Relaxed structures from a DFT study of atomic C adsorbed on Co(0001)

They can include metastable forms and reference structures, such as a clean host or a free molecule. Learned potentials proposed many of the starting structures, and made any amorphous part.

A slab (CCo64, net moment 102 μB), relaxed in rev-vdW-DF2 with the first 32 atoms held:
65
Lattice="9.913 0 0 -4.9565 8.5849 0 0 0 20" pbc="T T F"
Co 0 1.431 6
Co 2.478 1.431 6
Co 4.957 1.431 6
Co 7.435 1.431 6
Co -1.239 3.577 6
Co 1.239 3.577 6
Co 3.717 3.577 6
Co 6.196 3.577 6
Co -2.478 5.723 6
Co 0 5.723 6
Co 2.478 5.723 6
Co 4.957 5.723 6
Co -3.717 7.87 6
Co -1.239 7.87 6
Co 1.239 7.87 6
Co 3.717 7.87 6
Co 1.239 0.715 8.001
Co 3.717 0.715 8.001
Co 6.196 0.715 8.001
Co 8.674 0.715 8.001
Co 0 2.862 8.001
Co 2.478 2.862 8.001
Co 4.957 2.862 8.001
Co 7.435 2.862 8.001
Co -1.239 5.008 8.001
Co 1.239 5.008 8.001
Co 3.717 5.008 8.001
Co 6.196 5.008 8.001
Co -2.478 7.154 8.001
Co 0 7.154 8.001
Co 2.478 7.154 8.001
Co 4.957 7.154 8.001
Co 0.005 1.429 10.04
Co 2.485 1.426 10.033
Co 4.965 1.432 10.041
Co 7.442 1.427 10.032
Co -1.229 3.569 10.038
Co 1.247 3.573 10.039
Co 3.724 3.573 10.041
Co 6.199 3.568 10.04
Co -2.471 5.717 10.035
Co 0.006 5.719 10.033
Co 2.484 5.717 10.039
Co 4.963 5.719 10.033
Co -3.712 7.866 10.034
Co -1.231 7.865 10.035
Co 1.251 7.864 10.039
Co 3.72 7.864 10.04
Co 1.25 0.712 11.974
Co 3.713 0.712 11.974
Co 6.133 0.668 12.027
Co 8.738 0.677 12.03
Co 0.031 2.874 11.981
Co 2.484 2.855 11.978
Co 4.936 2.873 11.984
Co 7.444 2.937 12.029
Co -1.231 5.013 11.974
Co 1.242 5.005 11.978
Co 3.725 5.005 11.978
Co 6.195 5.012 11.974
Co -0.002 7.143 11.974
Co 2.482 7.119 11.982
Co 4.964 7.145 11.974
Co -2.476 7.152 11.971
C 7.427 1.434 12.963

A slab (CCo64, net moment 102.2 μB), relaxed in rev-vdW-DF2 with the first 32 atoms held:
65
Lattice="9.913 0 0 -4.9565 8.5849 0 0 0 20" pbc="T T F"
Co 0 1.431 6
Co 2.478 1.431 6
Co 4.957 1.431 6
Co 7.435 1.431 6
Co -1.239 3.577 6
Co 1.239 3.577 6
Co 3.717 3.577 6
Co 6.196 3.577 6
Co -2.478 5.723 6
Co 0 5.723 6
Co 2.478 5.723 6
Co 4.957 5.723 6
Co -3.717 7.87 6
Co -1.239 7.87 6
Co 1.239 7.87 6
Co 3.717 7.87 6
Co 1.239 0.715 8.001
Co 3.717 0.715 8.001
Co 6.196 0.715 8.001
Co 8.674 0.715 8.001
Co 0 2.862 8.001
Co 2.478 2.862 8.001
Co 4.957 2.862 8.001
Co 7.435 2.862 8.001
Co -1.239 5.008 8.001
Co 1.239 5.008 8.001
Co 3.717 5.008 8.001
Co 6.196 5.008 8.001
Co -2.478 7.154 8.001
Co 0 7.154 8.001
Co 2.478 7.154 8.001
Co 4.957 7.154 8.001
Co 0.007 1.427 10.039
Co 2.485 1.426 10.041
Co 4.963 1.428 10.031
Co 7.442 1.427 10.031
Co -1.232 3.573 10.031
Co 1.247 3.571 10.015
Co 3.724 3.573 10.031
Co 6.202 3.573 10.034
Co -2.472 5.719 10.031
Co 0.005 5.72 10.05
Co 2.486 5.719 10.05
Co 4.963 5.72 10.031
Co -3.71 7.866 10.041
Co -1.233 7.866 10.019
Co 1.244 7.867 10.05
Co 3.727 7.866 10.015
Co 1.244 0.713 11.98
Co 3.723 0.715 11.973
Co 6.199 0.734 11.978
Co 8.677 0.716 11.971
Co 0.001 2.859 11.971
Co 2.483 2.86 11.972
Co 4.959 2.861 11.968
Co 7.437 2.861 11.969
Co -1.254 4.996 11.978
Co 3.735 4.998 11.981
Co 6.197 5.006 11.968
Co -2.475 7.15 11.973
Co 4.961 7.151 11.972
Co 1.235 4.954 12.065
Co -0.032 7.173 12.07
Co 2.523 7.184 12.065
C 1.259 6.428 13.06
